Relaxed point defects in KRbTa2O6 (Fm-3m)

Each is one defect in a periodic cell, named by the atoms that it adds and removes. Nearby atoms may have rearranged, and its site needn't be the most stable one. Unless it was free, the lattice is the bulk crystal's, which may come from another functional.

One Rb vacancy (K13O78Rb12Ta26, charge -1), loosely relaxed in r2SCAN:
129
Lattice="12.0355 0 -4.0118 4.0118 -12.0355 0 0 4.0118 -12.0355" pbc="T T T"
O 14.041 -2.01 -16.044
K 12.035 4.007 -16.045
Ta 10.026 2.001 -14.051
O 14.042 -8.028 -14.041
Ta 10.035 -6.02 -14.026
O 12.038 -6.023 -14.038
Ta 14.057 -6.019 -14.039
O 10.031 -4.016 -14.041
O 14.041 -4.015 -14.039
O 8.023 -2.01 -14.039
Ta 10.03 -2.01 -14.035
O 12.036 -2.009 -14.039
O 10.029 -0.003 -14.038
O 8.022 2.002 -14.038
O 12.034 2.004 -14.04
O 6.017 4.007 -14.039
Rb 8.024 -8.028 -12.032
K 12.03 -8.022 -12.025
O 6.024 -6.018 -12.028
O 10.025 -6.017 -12.029
O 14.039 -6.023 -12.034
Rb 4.014 -4.017 -12.032
K 8.025 -4.016 -12.026
Rb 12.036 -4.017 -12.031
O 6.022 -2.016 -12.029
O 10.025 -2.016 -12.029
K 4.019 -0.01 -12.026
Rb 8.022 -0.007 -12.033
K 12.028 -0.013 -12.026
O 2.004 2.004 -12.031
O 6.016 2.002 -12.033
O 10.029 2.001 -12.035
O 6.023 -8.023 -10.021
O 10.023 -8.024 -10.021
O 14.041 -8.03 -10.028
O 4.017 -6.016 -10.022
Ta 6.052 -5.994 -9.997
O 8.023 -6.02 -10.028
Ta 10.01 -6.004 -9.995
O 12.032 -6.018 -10.021
Ta 14.043 -6.025 -10.027
O 6.017 -4.015 -10.027
O 10.031 -4.015 -10.028
O 14.041 -4.016 -10.027
Ta 2.018 -2.007 -10.026
O 4.016 -2.014 -10.022
Ta 6.048 -2.04 -9.999
O 8.024 -2.01 -10.028
Ta 10.001 -2.047 -10.001
O 12.031 -2.015 -10.022
O 2.006 -0.003 -10.027
O 6.022 -0.008 -10.022
O 10.023 -0.009 -10.023
Ta 2.005 2.012 -10.024
O 4.01 2.001 -10.026
Ta 6.018 1.994 -10.027
O 8.023 2.005 -10.028
Ta 10.027 1.984 -10.031
O 12.035 2.002 -10.027
O 14.04 -10.033 -8.022
Rb 4.012 -8.027 -8.021
K 8.025 -8.019 -8.019
Rb 12.034 -8.029 -8.021
O 6.016 -6.021 -8.021
O 10.029 -6.019 -8.02
O 14.042 -6.023 -8.021
K 4.019 -4.016 -8.019
K 12.028 -4.017 -8.022
O 2.004 -2.01 -8.021
O 6.018 -2.011 -8.024
O 10.03 -2.01 -8.022
Rb 4.012 -0.003 -8.02
K 8.02 -0.013 -8.022
Rb 12.033 -0.006 -8.022
O 2.005 2.001 -8.02
O 6.017 2.002 -8.021
Ta 6.018 -10.021 -6.011
O 8.023 -10.035 -6.014
Ta 10.028 -10.031 -6.013
O 12.036 -10.032 -6.015
Ta 14.041 -10.047 -6.018
O 6.023 -8.023 -6.02
O 10.024 -8.023 -6.021
O 14.041 -8.03 -6.014
O 4.015 -6.018 -6.021
Ta 6.042 -5.99 -6.039
O 8.023 -6.02 -6.016
Ta 9.998 -5.996 -6.036
O 12.031 -6.017 -6.02
Ta 14.029 -6.026 -6.016
O 6.015 -4.014 -6.015
O 10.03 -4.015 -6.016
Ta 2 -2.009 -6.015
O 4.014 -2.015 -6.021
Ta 6.035 -2.033 -6.042
O 8.023 -2.01 -6.016
Ta 9.993 -2.04 -6.046
O 12.03 -2.016 -6.02
O 2.005 -0.003 -6.014
O 6.023 -0.007 -6.021
O 10.023 -0.009 -6.021
O 6.016 -10.033 -4.008
O 10.03 -10.033 -4.009
O 14.043 -10.035 -4.01
K 4.018 -8.021 -4.014
Rb 8.024 -8.025 -4.009
K 12.028 -8.023 -4.016
O 6.022 -6.016 -4.013
O 10.025 -6.015 -4.013
Rb 4.01 -4.017 -4.01
K 8.021 -4.017 -4.017
Rb 12.034 -4.016 -4.01
O 2.007 -2.01 -4.008
O 6.021 -2.014 -4.014
O 10.022 -2.015 -4.015
K 4.015 -0.009 -4.016
Rb 8.022 -0.004 -4.011
O 4.012 -10.036 -2.002
Ta 6.02 -10.033 -1.99
O 8.024 -10.034 -2.004
O 6.018 -8.029 -2.005
O 4.011 -6.024 -2.003
Ta 6.017 -6.022 -2.001
O 2.006 -4.017 -2.002
O 6.016 -4.016 -2.002
Ta 1.988 -2.013 -2.004
O 4.009 -2.009 -2.004
Ta 6.011 -2.012 -2.012
O 2.004 -0.005 -2.001

One K vacancy (K12O78Rb13Ta26, charge -1), loosely relaxed in r2SCAN:
129
Lattice="12.0355 0 -4.0118 4.0118 -12.0355 0 0 4.0118 -12.0355" pbc="T T T"
Ta 14.057 -6.04 -14.066
Ta 10.036 2.027 -14.057
O 14.017 -8.026 -14.021
Ta 10.021 -6.02 -14.041
O 12.032 -6.022 -14.041
O 10.026 -4.014 -14.04
O 14.037 -4.017 -14.041
Ta 10.026 -2.001 -14.036
O 12.031 -2.008 -14.039
O 10.025 -0.002 -14.04
O 8.021 2 -14.041
O 12.032 1.984 -14.022
Rb 8.013 -8.031 -12.036
K 12.026 -8.026 -12.035
O 6.033 -6.005 -12.036
O 10.024 -6.023 -12.033
O 14.036 -6.022 -12.037
Rb 4.006 -4.023 -12.038
K 8.019 -4.018 -12.038
Rb 12.033 -4.017 -12.037
O 6.013 -2.012 -12.036
O 10.025 -2.01 -12.032
K 4.006 -0.008 -12.033
Rb 8.02 -0.004 -12.035
K 12.028 -0.004 -12.032
O 2.02 1.985 -12.033
O 6.013 2 -12.035
O 10.024 2.001 -12.036
Ta 5.99 -6.05 -10.056
O 6.032 -8.027 -10.009
O 10.024 -8.029 -10.028
O 14.035 -8.028 -10.031
O 4.008 -6.003 -10.01
O 8.017 -6.024 -10.027
Ta 10.014 -6.025 -10.03
O 12.029 -6.022 -10.028
Ta 14.032 -6.023 -10.041
O 6.013 -4.019 -10.03
O 10.026 -4.018 -10.028
O 14.038 -4.016 -10.029
Ta 2 -2.01 -10.028
O 4.008 -2.012 -10.029
Ta 6.013 -2.024 -10.032
O 8.02 -2.013 -10.03
Ta 10.026 -2.011 -10.017
O 12.032 -2.011 -10.027
O 2.002 -0.003 -10.028
O 6.013 -0.007 -10.028
O 10.024 -0.006 -10.027
Ta 1.968 2.019 -10.049
O 4.005 2.001 -10.028
Ta 5.996 1.996 -10.029
O 8.017 2 -10.028
Ta 10.021 2.001 -10.028
O 12.03 2.001 -10.029
O 14.037 -10.034 -8.022
Rb 4.004 -8.029 -8.029
K 8.017 -8.031 -8.023
Rb 12.033 -8.03 -8.022
O 6.011 -6.022 -8.026
O 10.024 -6.023 -8.021
O 14.036 -6.022 -8.025
K 4.006 -4.016 -8.025
Rb 8.019 -4.017 -8.024
K 12.032 -4.017 -8.023
O 2.002 -2.01 -8.022
O 6.014 -2.011 -8.024
O 10.026 -2.011 -8.021
Rb 4.004 -0.003 -8.025
K 8.019 -0.006 -8.024
Rb 12.031 -0.004 -8.017
O 2.001 2.002 -8.024
O 6.014 2 -8.022
Ta 14.054 -10.059 -5.998
Ta 6.012 -10.034 -6.016
O 8.02 -10.034 -6.018
Ta 10.03 -10.032 -6.015
O 12.034 -10.033 -6.018
O 6.012 -8.027 -6.019
O 10.024 -8.027 -6.017
O 14.037 -8.029 -6.018
O 4.006 -6.022 -6.018
Ta 6.01 -6.024 -6.03
O 8.018 -6.022 -6.017
Ta 10.025 -6.014 -6.015
O 12.029 -6.02 -6.017
Ta 14.038 -6.029 -6.019
O 6.013 -4.016 -6.019
O 10.024 -4.014 -6.016
Ta 2.005 -2.009 -6.007
O 4.01 -2.01 -6.017
Ta 6.025 -2.01 -6.018
O 8.022 -2.01 -6.018
Ta 10.051 -1.991 -5.991
O 12.032 -2.027 -6.036
O 2.002 -0.005 -6.016
O 6.015 -0.004 -6.017
O 10.007 -0.003 -6.036
O 6.014 -10.035 -4.01
O 10.027 -10.033 -4.013
O 14.02 -10.017 -4.012
K 4.008 -8.031 -4.013
Rb 8.016 -8.032 -4.008
K 12.031 -8.026 -4.013
O 6.012 -6.023 -4.014
O 10.025 -6.021 -4.01
O 14.037 -6.022 -4.011
Rb 4.006 -4.016 -4.01
K 8.019 -4.016 -4.011
Rb 12.032 -4.01 -4.009
O 2.002 -2.011 -4.009
O 6.015 -2.011 -4.013
O 10.007 -2.027 -4.011
K 4.009 -0.006 -4.01
Rb 8.024 -0.004 -4.01
Ta 5.987 -10.064 -1.986
O 4.011 -10.016 -2.024
O 8.019 -10.035 -2.005
O 6.013 -8.031 -2.006
O 4.008 -6.022 -2.007
Ta 6.013 -6.039 -2.01
O 8.019 -6.021 -2.005
O 2.001 -4.015 -2.006
O 6.014 -4.019 -2.006
Ta 1.983 -1.996 -1.981
O 4.007 -2.013 -2.005
Ta 6.009 -2.014 -2.005
O 2.023 -0.004 -2.024
O 6.014 -0.005 -2.005
